Relaxed structures from a DFT study of these cases:
- tetrakis(dimethylamido)hafnium adsorbed on a full inhibitor layer of butanal (bound by butanal → C4H7O* + ½ H2; 3.8 per nm²) on bare Ru(0001)
- the reaction [C4H7O]* + Hf(NMe2)4 → NMe2* + [C4H7O]Hf(NMe2)3* (Hf(NMe2)4 = tetrakis(dimethylamido)hafnium) at a full inhibitor layer of butanal (bound by butanal → C4H7O* + ½ H2; 3.8 per nm²) on bare Ru(0001)
- the reaction Hf(NMe2)4 → C8H23HfN4* + H* (by C-H scission; Hf(NMe2)4 = tetrakis(dimethylamido)hafnium) at a full inhibitor layer of butanal (bound by butanal → C4H7O* + ½ H2; 3.8 per nm²) on bare Ru(0001)
- the reaction Hf(NMe2)4 → Hf(NMe2)3* + NMe2* (Hf(NMe2)4 = tetrakis(dimethylamido)hafnium) at a full inhibitor layer of butanal (bound by butanal → C4H7O* + ½ H2; 3.8 per nm²) on bare Ru(0001)
- tetrakis(dimethylamido)hafnium adsorbed on a full inhibitor layer of butanal (bound by butanal → C4H7O* + ½ H2; 3.8 per nm²), less one molecule per cell, on bare Ru(0001)
- the reaction Hf(NMe2)4 → Hf(NMe2)3* + NMe2* (Hf(NMe2)4 = tetrakis(dimethylamido)hafnium) at a full inhibitor layer of butanal (bound by butanal → C4H7O* + ½ H2; 3.8 per nm²), less one molecule per cell, on bare Ru(0001)
- the reaction [C4H7O]* + Hf(NMe2)4 → NMe2* + [C4H7O]Hf(NMe2)3* (Hf(NMe2)4 = tetrakis(dimethylamido)hafnium) at a full inhibitor layer of butanal (bound by butanal → C4H7O* + ½ H2; 3.8 per nm²), less one molecule per cell, on bare Ru(0001)
- the reaction Hf(NMe2)4 → C8H23HfN4* + H* (by C-H scission; Hf(NMe2)4 = tetrakis(dimethylamido)hafnium) at a full inhibitor layer of butanal (bound by butanal → C4H7O* + ½ H2; 3.8 per nm²), less one molecule per cell, on bare Ru(0001)

They can include metastable forms and reference structures, such as a clean host or a free molecule. Learned potentials proposed many of the starting structures, and made any amorphous part.

A slab (C20H35O5Ru100), relaxed in r2SCAN+rVV10 with the first 50 atoms held:
160
Lattice="13.485 0 0 -6.7425 11.6784 0 0 0 25" pbc="T T F"
Ru 0 1.557 6
Ru 2.697 1.557 6
Ru 5.394 1.557 6
Ru 8.091 1.557 6
Ru 10.788 1.557 6
Ru -1.349 3.893 6
Ru 1.348 3.893 6
Ru 4.045 3.893 6
Ru 6.742 3.893 6
Ru 9.439 3.893 6
Ru -2.697 6.229 6
Ru 0 6.229 6
Ru 2.697 6.229 6
Ru 5.394 6.229 6
Ru 8.091 6.229 6
Ru -4.046 8.564 6
Ru -1.349 8.564 6
Ru 1.348 8.564 6
Ru 4.045 8.564 6
Ru 6.742 8.564 6
Ru -5.394 10.9 6
Ru -2.697 10.9 6
Ru 0 10.9 6
Ru 2.697 10.9 6
Ru 5.394 10.9 6
Ru 1.348 0.779 8.126
Ru 4.045 0.779 8.126
Ru 6.742 0.779 8.126
Ru 9.439 0.779 8.126
Ru 12.136 0.779 8.126
Ru 0 3.114 8.126
Ru 2.697 3.114 8.126
Ru 5.394 3.114 8.126
Ru 8.091 3.114 8.126
Ru 10.788 3.114 8.126
Ru -1.349 5.45 8.126
Ru 1.348 5.45 8.126
Ru 4.045 5.45 8.126
Ru 6.742 5.45 8.126
Ru 9.439 5.45 8.126
Ru -2.697 7.786 8.126
Ru 0 7.786 8.126
Ru 2.697 7.786 8.126
Ru 5.394 7.786 8.126
Ru 8.091 7.786 8.126
Ru -4.046 10.121 8.126
Ru -1.349 10.121 8.126
Ru 1.348 10.121 8.126
Ru 4.045 10.121 8.126
Ru 6.742 10.121 8.126
Ru 5.39 1.561 10.241
Ru 8.09 1.553 10.246
Ru 10.786 1.558 10.233
Ru 1.348 3.892 10.24
Ru -2.707 6.24 10.246
Ru 5.401 6.216 10.227
Ru -1.352 8.561 10.228
Ru 4.044 8.566 10.24
Ru 6.757 8.555 10.238
Ru 5.385 10.885 10.241
Ru 2.699 1.544 10.267
Ru 0 1.558 10.263
Ru -1.355 3.881 10.261
Ru 4.045 3.878 10.261
Ru 6.729 3.89 10.261
Ru 9.445 3.882 10.259
Ru 0.005 6.222 10.252
Ru 2.693 6.233 10.25
Ru 8.081 6.234 10.253
Ru -4.052 8.563 10.262
Ru 1.354 8.559 10.263
Ru -5.397 10.891 10.276
Ru -2.704 10.899 10.264
Ru -0.008 10.896 10.253
Ru 2.692 10.902 10.262
Ru 1.34 0.741 12.292
Ru 6.741 0.751 12.276
Ru 12.144 0.776 12.267
Ru 2.678 3.099 12.297
Ru 5.407 3.104 12.34
Ru 8.079 3.148 12.278
Ru 10.759 3.099 12.336
Ru -1.375 5.434 12.267
Ru 1.346 5.446 12.313
Ru 4.069 5.434 12.278
Ru 6.77 5.451 12.286
Ru 9.394 5.467 12.278
Ru 0.019 7.756 12.303
Ru 2.72 7.797 12.311
Ru 8.095 7.762 12.305
Ru -4.078 10.103 12.301
Ru -1.324 10.088 12.307
Ru 1.364 10.121 12.284
Ru 4.096 10.121 12.297
Ru 6.699 10.127 12.341
Ru 4.02 0.76 12.421
Ru 9.391 0.766 12.368
Ru 0.005 3.081 12.364
Ru 5.375 7.74 12.354
Ru -2.701 7.752 12.379
C -1.268 8.326 14.14
O 5.242 9.904 14.13
H -0.248 7.736 14.172
C 5.211 1.344 14.326
O 5.572 2.633 14.312
O 10.412 2.84 14.336
H 2.226 3.399 14.31
C 1.197 3.879 14.264
O 1.186 5.186 14.349
C 4.303 7.641 14.262
H 3.286 8.127 14.292
O -1.169 9.624 14.321
C 10.246 1.525 14.382
H 3.961 5.478 14.425
H -1.4 5.617 14.363
C 5.381 8.58 14.379
H 6.016 0.604 14.53
C 8.981 0.897 14.533
C -2.392 7.534 14.543
H 11.137 0.917 14.623
C 3.865 0.969 14.615
C 0.098 3.02 14.559
H 1.245 1.212 14.683
H 8.168 1.602 14.733
H 1.303 10.651 14.816
H 3.283 1.858 14.854
H -0.791 3.519 14.938
H -3.084 5.529 14.917
C -2.165 6.12 15.008
C 4.364 6.335 15.024
H 6.247 8.315 14.988
H -0.443 0.994 15.059
H -3.16 8.082 15.088
H -2.804 10.553 15.076
H 3.04 10.679 15.112
C 0.392 1.686 15.198
H 5.41 6.077 15.216
C 2.119 11.252 15.253
H -4.345 11.325 15.411
C -3.26 11.46 15.464
H 2.497 6.568 16.088
C 3.548 6.382 16.312
C -1.62 6.035 16.433
H -0.646 6.525 16.502
C 0.703 1.818 16.689
H -1.505 4.996 16.745
C 1.839 11.446 16.744
H 7.663 0.339 16.897
H 1.57 2.462 16.852
H 3.618 5.435 16.85
C -2.827 11.653 16.92
H 3.918 7.179 16.963
H -1.738 11.669 16.994
H 0.909 0.844 17.138
H -2.304 6.528 17.128
H 9.398 0.316 17.218
H -0.146 2.261 17.216
H 3.536 0.913 17.331
H 1.729 10.485 17.251
H -3.195 10.836 17.545
